Relaxed surfaces of ScCaBiAuB3C3 (R3)

Miller indices refer to the conventional cell with roughly a = 4.7 Å, c = 23.7 Å. A slab's termination, or an adsorbate's site, needn't be the most stable one. Unless it was free, the lattice is the bulk crystal's, which may come from another functional.

A (0001) slab (2 Au, 6 B, 2 Bi, 6 C, 2 Ca and 2 Sc atoms), relaxed in r2SCAN with the first 9 atoms held:
20
Lattice="4.7157 0 0 -2.3578 4.0839 0 0 0 29.4938" pbc="T T F"
B 0.744 1.362 11.945
B -1.55 2.759 11.945
B 0.807 4.047 11.945
C 1.581 0.017 11.974
C 3.91 1.361 11.974
C 1.582 2.706 11.974
Sc 2.358 1.361 13.708
Bi 0 2.723 15.786
Au 2.358 1.361 16.481
Bi 0 0 7.339
Au 0 2.723 8.052
Ca 2.358 1.361 9.72
Ca 0 0 18.028
C 1.553 0 20.243
B 3.099 0 20.205
C -0.776 1.345 20.243
B 0.808 1.4 20.205
B -1.549 2.684 20.205
C 1.581 2.739 20.243
Sc 0 0 21.912

A (1 0 -1 10) slab (5 Au, 15 B, 5 Bi, 15 C, 5 Ca and 5 Sc atoms), relaxed in r2SCAN with the first 20 atoms held:
50
Lattice="4.7157 0 0 0 15.9311 0 0 0 25.3795" pbc="T T F"
Ca 0 13.859 10.853
B 0.744 2.533 11.138
C 3.91 2.549 11.113
Bi 0 10.345 11.392
Au 2.358 11.869 11.505
C 1.581 3.698 11.812
Sc 0 6.94 11.753
B 3.164 3.728 11.864
B 0.807 4.829 12.534
C 3.94 4.89 12.536
Ca 2.358 1.418 12.974
C 1.553 6.039 13.235
B 3.102 6.023 13.259
Bi 2.358 13.835 13.514
Au 0 15.359 13.627
C 3.939 7.188 13.933
Sc 2.358 10.429 13.874
B 0.807 7.218 13.986
B 3.165 8.319 14.655
C 1.582 8.379 14.658
Sc 0.129 15.79 7.523
C 1.587 12.361 8.093
B 2.865 12.968 8.054
C 3.974 13.897 8.252
B 0.841 13.666 8.374
Ca 2.092 10.144 8.881
C 1.575 15.039 8.932
B 3.117 15.084 8.948
Bi 2.12 6.663 8.977
Au 4.444 8.191 9.383
C 3.956 0.333 9.536
B 0.818 0.32 9.67
Sc 2.313 3.7 9.739
B 3.163 1.427 10.321
C 1.589 1.461 10.348
Ca 4.705 4.837 15.12
B 0.747 9.487 15.417
C 3.913 9.488 15.407
Bi 4.681 1.369 15.675
Au 2.329 2.923 16.004
C 1.579 10.646 16.087
B 3.152 10.643 16.133
Sc 4.519 14.133 16.201
B 0.808 11.91 16.599
C 3.966 11.916 16.656
B 2.764 12.637 17.008
C 1.53 13.317 16.955
Ca 2.335 8.166 17.106
Au 4.694 6.182 17.804
Bi 2.336 4.865 18.023

A (10-17) slab (4 Au, 12 B, 4 Bi, 12 C, 4 Ca and 4 Sc atoms), relaxed in r2SCAN with the first 16 atoms held:
40
Lattice="4.7157 0 0 -2.3578 12.621 0 0 0 24.8714" pbc="T T F"
Sc 0 9.487 10.675
Bi 2.358 0.284 10.892
Ca 2.358 3.839 10.951
C -0.776 7.335 11.102
B 0.807 7.276 11.09
Au 0 1.768 11.259
B 3.102 8.331 12.006
C 1.553 8.35 11.984
C -0.776 9.365 12.866
B 0.807 9.387 12.923
Sc 2.358 12.571 13.353
Bi 0 3.367 13.569
Ca 0 6.922 13.629
B -1.55 10.359 13.768
C 1.582 10.418 13.78
Au 2.358 4.851 13.937
C 3.927 2.896 7.948
B 0.487 3.514 7.981
Bi 2.14 9.691 7.964
Sc 2.439 6.583 8.115
Ca 4.448 0.605 8.328
C 1.603 4.397 8.334
B 3.168 4.164 8.429
Au -0.254 11.146 8.557
C -0.799 5.357 9.243
B 0.753 5.362 9.284
C 1.596 6.312 10.19
B 3.175 6.318 10.263
C -0.803 11.376 14.714
B 0.746 11.376 14.72
B -1.565 12.387 15.625
C 1.579 12.396 15.585
Sc 2.151 3.158 16.234
Ca 2.33 9.803 16.159
B 3.165 0.928 16.31
C 1.604 0.928 16.363
Bi 2.327 6.393 16.375
Au -0.029 7.705 16.586
B 0.4 1.577 16.837
C 3.883 2.26 16.893

A (01-18) slab (10 Au, 30 B, 10 Bi, 30 C, 10 Ca and 10 Sc atoms), relaxed in r2SCAN with the first 36 atoms held:
100
Lattice="9.4314 0 0 0 13.678 0 0 0 27.3744" pbc="T T F"
Au 0 2.302 11.358
Au 4.716 2.302 11.358
Sc 2.358 11.051 11.621
Sc 7.074 11.051 11.621
B 0.807 7.846 11.843
B 5.523 7.846 11.843
C 3.94 7.821 11.898
C 8.655 7.821 11.898
Bi 0 13.392 12.452
Bi 4.716 13.392 12.452
B 3.102 6.733 12.688
B 7.817 6.733 12.688
C 1.553 6.75 12.712
C 6.268 6.75 12.712
Ca 2.358 2.181 13.448
Ca 7.074 2.181 13.448
B 0.807 5.62 13.534
B 5.522 5.62 13.534
C 3.939 5.68 13.525
C 8.655 5.68 13.525
Au 2.358 12.729 13.829
Au 7.074 12.729 13.829
Sc 0 7.8 14.092
Sc 4.716 7.8 14.092
B 3.165 4.594 14.314
B 7.881 4.594 14.314
C 1.582 4.57 14.369
C 6.297 4.57 14.369
Bi 2.358 10.14 14.923
Bi 7.074 10.14 14.923
B 0.744 3.482 15.159
C 3.91 3.499 15.183
B 5.46 3.482 15.159
C 8.626 3.499 15.183
Ca 0 12.607 15.919
Ca 4.716 12.607 15.919
Bi 0.001 6.669 6.905
B 2.741 12.863 8.261
C 1.531 13.582 8.32
C 6.188 13.575 8.333
B 7.444 12.941 8.365
Au 1.783 5.443 8.594
Au 7.665 5.432 8.603
Ca 2.113 8.534 8.604
Ca 7.299 8.534 8.602
C 3.943 12.156 8.653
B 5.507 12.178 8.731
B 0.802 12.235 8.807
C 8.663 12.257 8.767
Sc 4.423 0.666 9.112
Sc 9.231 0.757 9.065
B 3.139 10.966 9.328
C 1.564 11.015 9.419
C 6.297 10.98 9.359
B 7.864 11.028 9.374
Bi 2.391 3.089 9.954
Bi 7.052 3.073 9.958
C 3.909 9.888 10.139
B 5.471 9.892 10.129
B 0.733 9.965 10.229
C 8.624 9.974 10.246
Ca 0.007 5.435 10.99
Ca 4.733 5.419 10.979
B 3.162 8.838 11.034
C 6.302 8.891 11.012
C 1.578 8.926 11.057
B 7.875 8.859 11.079
B 3.165 2.416 16.041
C 6.302 2.425 15.963
B 7.876 2.389 15.993
C 1.585 2.479 16.045
Au 4.691 9.408 16.345
Au 9.367 9.211 16.395
Sc 2.363 4.626 16.488
Sc 7.066 4.609 16.586
B 5.512 1.342 16.717
C 8.661 1.354 16.837
B 0.812 1.409 16.864
C 3.956 1.4 16.893
C 6.264 0.198 17.534
B 7.801 0.242 17.528
Bi 4.78 6.722 17.585
C 1.554 0.379 17.8
B 3.125 0.408 17.762
Bi 8.981 6.835 17.925
Ca 2.215 9.451 18.344
Au 2.177 6.481 18.444
B 5.518 12.713 18.402
C 8.655 12.874 18.407
Ca 6.87 9.251 18.486
B 0.82 12.774 18.476
C 3.982 13.023 18.598
B 7.527 12.031 18.808
C 6.24 11.447 18.918
Sc 9.234 1.282 19.04
Sc 5.133 1.385 19.01
B 2.863 12.181 19.017
Au 6.014 4.581 19.08
C 1.586 11.567 19.061
Bi 7.178 2.761 20.691
